Relaxed surfaces of VN (P63/mmc)

Miller indices refer to the conventional cell with roughly a = 2.8 Å, c = 5.1 Å. A slab's termination, or an adsorbate's site, needn't be the most stable one. Unless it was free, the lattice is the bulk crystal's, which may come from another functional.

A (10-10) slab (14 N and 14 V atoms), relaxed in r2SCAN:
28
Lattice="2.7534 0 0 0 5.1474 0 0 0 30.4567" pbc="T T F"
V 0 3.861 7.538
N 1.377 2.575 8.054
N 1.377 5.146 8.054
V 0 1.287 8.818
V 1.377 3.861 9.717
N 0 0.01 10.458
N 0 2.564 10.458
V 1.377 1.287 11.239
V 0 3.861 12.072
N 1.377 0.003 12.842
N 1.377 2.571 12.842
V 0 1.287 13.633
V 1.377 3.861 14.441
N 0 0 15.228
N 0 2.574 15.228
V 1.377 1.287 16.015
V 0 3.861 16.824
N 1.377 2.577 17.615
N 1.377 5.144 17.615
V 0 1.287 18.385
V 1.377 3.861 19.218
N 0 2.583 19.999
N 0 5.138 19.999
V 1.377 1.287 20.74
V 0 3.861 21.639
N 1.377 0.001 22.403
N 1.377 2.573 22.403
V 0 1.287 22.919

A (10-11) slab (28 N and 28 V atoms), relaxed in r2SCAN:
56
Lattice="5.5068 0 0 1.3767 5.6729 0 0 0 29.7054" pbc="T T F"
N 1.365 5.602 7.449
N 2.745 2.29 8.23
V 1.389 3.909 8.245
N 5.527 2.407 8.313
V 4.104 3.687 8.378
V 1.33 0.844 8.526
V 4.158 0.813 8.522
N 2.758 4.676 9.459
N 5.494 4.687 9.459
V 2.743 2.81 10.351
V 5.524 2.828 10.357
N 1.374 1.338 10.503
N 4.134 1.334 10.509
V 1.375 5.494 10.709
V 4.131 5.513 10.692
N 1.378 3.672 11.606
N 4.129 3.67 11.615
V 1.376 1.827 12.514
V 4.131 1.831 12.51
N 2.753 0.33 12.684
N 5.507 0.332 12.691
V 2.757 4.504 12.865
V 5.504 4.502 12.868
N 2.752 2.666 13.77
N 5.508 2.666 13.771
V 2.755 0.831 14.671
V 5.506 0.829 14.676
N 2.754 5.002 14.853
N 5.506 5.001 14.853
V 1.378 3.501 15.03
V 4.129 3.499 15.035
N 1.376 1.664 15.934
N 4.131 1.664 15.936
V 2.757 5.501 16.837
V 5.503 5.499 16.84
N 1.376 3.998 17.015
N 4.13 4 17.021
V 2.753 2.499 17.196
V 5.507 2.503 17.192
N 2.755 0.659 18.09
N 5.505 0.658 18.1
V 1.378 4.509 18.996
V 4.129 4.489 19.013
N 2.749 2.996 19.196
N 5.51 2.992 19.203
V 1.359 1.501 19.348
V 4.14 1.52 19.354
N 2.766 5.316 20.246
N 5.502 5.327 20.246
V 2.726 3.517 21.183
V 5.553 3.486 21.179
V 2.78 0.643 21.328
N 1.356 1.923 21.393
V 5.494 0.421 21.46
N 4.139 2.04 21.475
N 1.388 4.401 22.257

A (10-12) slab (14 N and 14 V atoms), relaxed in r2SCAN:
28
Lattice="2.7534 0 0 0 7.0171 0 0 0 25.6381" pbc="T T F"
V 1.377 0.454 7.503
N 0 1.968 7.479
N 1.377 5.463 7.55
V 1.377 3.452 7.913
V 0 5.744 8.987
N 0 3.781 9.328
N 1.377 0.284 9.351
V 0 1.757 9.587
V 1.377 4.181 10.786
N 1.377 2.158 11.069
N 0 5.662 11.075
V 1.377 0.121 11.366
V 0 2.561 12.521
N 0 0.535 12.819
N 1.377 4.043 12.819
V 0 5.526 13.117
V 1.377 0.948 14.273
N 0 2.424 14.564
N 1.377 5.929 14.569
V 1.377 3.906 14.852
V 0 6.33 16.052
N 1.377 0.786 16.287
N 0 4.306 16.31
V 0 2.343 16.651
V 1.377 4.634 17.725
V 1.377 0.616 18.135
N 1.377 2.624 18.088
N 0 6.119 18.159

A (20-23) slab (44 N and 44 V atoms), relaxed in r2SCAN:
88
Lattice="5.5068 0 0 1.3767 12.5362 0 0 0 25.33" pbc="T T F"
N 1.376 12.474 7.436
N 2.737 9.05 7.685
N 5.524 9.048 7.686
V 1.381 7.578 7.908
V 4.129 7.578 7.923
V 1.377 10.658 7.932
V 4.13 10.367 8.01
N 1.384 5.637 8.242
N 4.123 5.629 8.246
V 1.34 0.633 8.639
V 4.167 0.635 8.64
N 2.752 2.156 8.609
N 5.507 2.263 8.695
V 1.399 3.694 8.871
V 4.107 3.699 8.87
N 2.763 11.197 9.243
N 5.498 11.197 9.243
V 2.753 6.129 9.634
V 5.509 6.125 9.626
N 1.377 7.718 9.769
N 4.131 7.702 9.778
V 2.743 9.207 9.825
V 5.518 9.206 9.824
N 2.754 4.22 10.227
N 5.506 4.238 10.233
V 1.377 11.771 10.612
V 4.13 11.795 10.602
N 1.372 0.77 10.67
N 4.134 0.77 10.67
V 2.753 2.249 10.742
V 5.506 2.271 10.749
N 1.377 9.829 11.21
N 4.13 9.829 11.22
V 1.377 4.836 11.615
V 4.13 4.836 11.616
N 2.751 6.346 11.696
N 5.509 6.346 11.695
V 1.377 7.848 11.799
V 4.13 7.847 11.797
N 1.377 2.862 12.159
N 4.13 2.861 12.158
V 2.756 10.422 12.599
V 5.505 10.422 12.599
V 1.379 0.899 12.731
V 4.127 0.899 12.731
N 1.377 11.928 12.665
N 4.13 11.928 12.665
N 2.754 8.459 13.172
N 5.507 8.459 13.171
V 2.753 3.474 13.533
V 5.507 3.473 13.531
N 1.374 4.974 13.635
N 4.132 4.975 13.634
V 2.753 6.485 13.714
V 5.506 6.484 13.715
N 2.753 1.492 14.11
N 5.507 1.491 14.12
V 1.377 9.05 14.581
V 4.131 9.072 14.588
N 2.75 10.55 14.66
N 5.511 10.551 14.66
V 1.377 12.086 14.718
V 4.13 12.062 14.728
N 1.377 7.083 15.097
N 4.129 7.101 15.103
V 1.365 2.114 15.506
V 4.141 2.114 15.505
N 2.752 3.618 15.552
N 5.506 3.602 15.561
V 1.374 5.195 15.704
V 4.131 5.192 15.696
N 1.386 0.123 16.087
N 4.121 0.123 16.087
V 2.777 7.621 16.46
V 5.484 7.627 16.459
N 1.377 9.058 16.635
N 4.131 9.165 16.721
V 2.717 10.686 16.69
V 5.543 10.688 16.691
N 2.76 5.691 17.084
N 5.5 5.683 17.088
V 2.753 0.954 17.32
V 5.507 0.663 17.398
V 2.754 3.743 17.407
V 5.502 3.743 17.422
N 1.359 2.273 17.644
N 4.146 2.271 17.645
N 1.377 11.383 17.894

A (20-21) slab (36 N and 36 V atoms), relaxed in r2SCAN:
72
Lattice="5.5068 0 0 1.3767 10.5674 0 0 0 25.0135" pbc="T T F"
N 1.376 10.48 7.476
V 1.387 3.796 7.615
V 4.119 3.794 7.61
N 2.753 2.352 7.779
N 5.506 2.473 7.85
V 1.344 1.018 8.364
V 4.162 1.018 8.363
N 2.755 4.978 8.38
N 5.505 4.983 8.377
V 1.378 9.028 8.619
V 4.129 8.904 8.778
N 2.74 7.557 8.957
N 5.521 7.56 8.958
V 1.376 6.122 9.397
V 4.131 6.095 9.398
V 2.752 3.365 9.731
V 5.507 3.386 9.739
N 2.756 10.033 9.66
N 5.504 10.034 9.659
N 1.373 1.956 10.191
N 4.133 1.957 10.191
V 2.753 0.539 10.671
V 5.507 0.524 10.698
N 1.38 4.494 10.73
N 4.127 4.492 10.732
V 2.741 8.397 10.901
V 5.519 8.399 10.898
N 1.376 6.98 11.322
N 4.13 6.977 11.326
V 2.755 5.562 11.773
V 5.505 5.561 11.782
V 1.372 2.862 12.032
V 4.135 2.86 12.032
N 1.376 9.482 11.955
N 4.131 9.482 11.963
N 2.753 1.428 12.5
N 5.507 1.435 12.513
V 1.381 0.001 12.982
V 4.126 0.002 12.981
N 2.754 3.948 13.059
N 5.506 3.948 13.051
V 1.375 7.868 13.24
V 4.132 7.869 13.231
N 2.754 6.45 13.691
N 5.507 6.453 13.687
V 1.389 5.032 14.112
V 4.118 5.031 14.115
V 2.753 2.339 14.315
V 5.507 2.324 14.343
N 2.75 8.936 14.284
N 5.51 8.938 14.281
N 1.38 0.907 14.823
N 4.127 0.906 14.823
V 4.13 10.044 15.275
V 1.378 10.065 15.282
N 1.374 3.397 15.353
N 4.133 3.396 15.354
V 2.754 7.308 15.617
V 5.506 7.335 15.615
N 1.391 5.873 16.057
N 4.116 5.87 16.055
V 5.508 4.526 16.235
V 2.752 4.402 16.394
V 1.409 1.844 16.65
N 4.132 8.447 16.637
N 1.375 8.452 16.633
V 4.098 1.844 16.65
N 2.754 0.39 17.164
N 5.507 0.51 17.235
V 2.743 9.634 17.399
V 5.518 9.635 17.403
N 2.754 2.95 17.537

A (10-13) slab (32 N and 32 V atoms), relaxed in r2SCAN with the first 24 atoms held:
64
Lattice="5.5068 0 0 1.3767 8.813 0 0 0 25.7018" pbc="T T F"
N 1.377 2.574 10.878
N 4.13 2.574 10.878
V 2.753 3.971 11.458
V 5.507 3.971 11.458
N 2.753 6.013 11.574
N 5.507 6.013 11.574
V 2.753 8.055 11.69
V 5.507 8.055 11.69
N 2.753 0.639 12.271
N 5.507 0.639 12.271
V 1.377 2.035 12.851
V 4.13 2.035 12.851
N 1.377 4.077 12.967
N 4.13 4.077 12.967
V 1.377 6.119 13.083
V 4.13 6.119 13.083
N 2.753 7.516 13.663
N 5.507 7.516 13.663
V 2.753 0.1 14.244
V 5.507 0.1 14.244
N 2.753 2.142 14.36
N 5.507 2.142 14.36
V 2.753 4.184 14.476
V 5.507 4.184 14.476
N 5.507 3.259 7.349
N 2.751 3.346 7.442
V 5.509 1.434 7.611
V 2.756 5.13 7.758
V 5.503 5.127 7.776
N 1.371 6.509 8.043
N 4.131 6.571 7.979
N 1.382 1.074 8.735
N 4.13 1.072 8.73
V 2.734 7.818 8.671
V 5.522 7.803 8.667
V 1.44 3.126 8.859
V 4.065 3.126 8.856
N 5.5 4.532 9.537
N 2.759 4.577 9.551
V 1.361 5.925 10.067
V 4.142 5.933 10.084
V 2.756 1.154 10.24
N 1.378 7.958 10.185
N 4.133 7.963 10.173
V 5.509 1.153 10.294
N 1.371 5.568 15.041
N 4.137 5.567 15.044
N 1.375 0.185 15.714
N 4.132 0.184 15.714
V 2.76 7 15.657
V 5.5 7.008 15.667
V 1.414 2.265 15.916
V 4.096 2.264 15.913
N 2.758 3.666 16.511
N 5.506 3.573 16.582
V 1.388 5.091 16.88
V 4.122 5.12 16.889
V 5.512 0.047 17.135
V 2.752 0.167 17.164
N 1.385 6.973 17.197
N 4.123 7.013 17.181
N 1.381 1.348 17.907
N 4.128 1.345 17.907
V 5.505 2.452 18.125
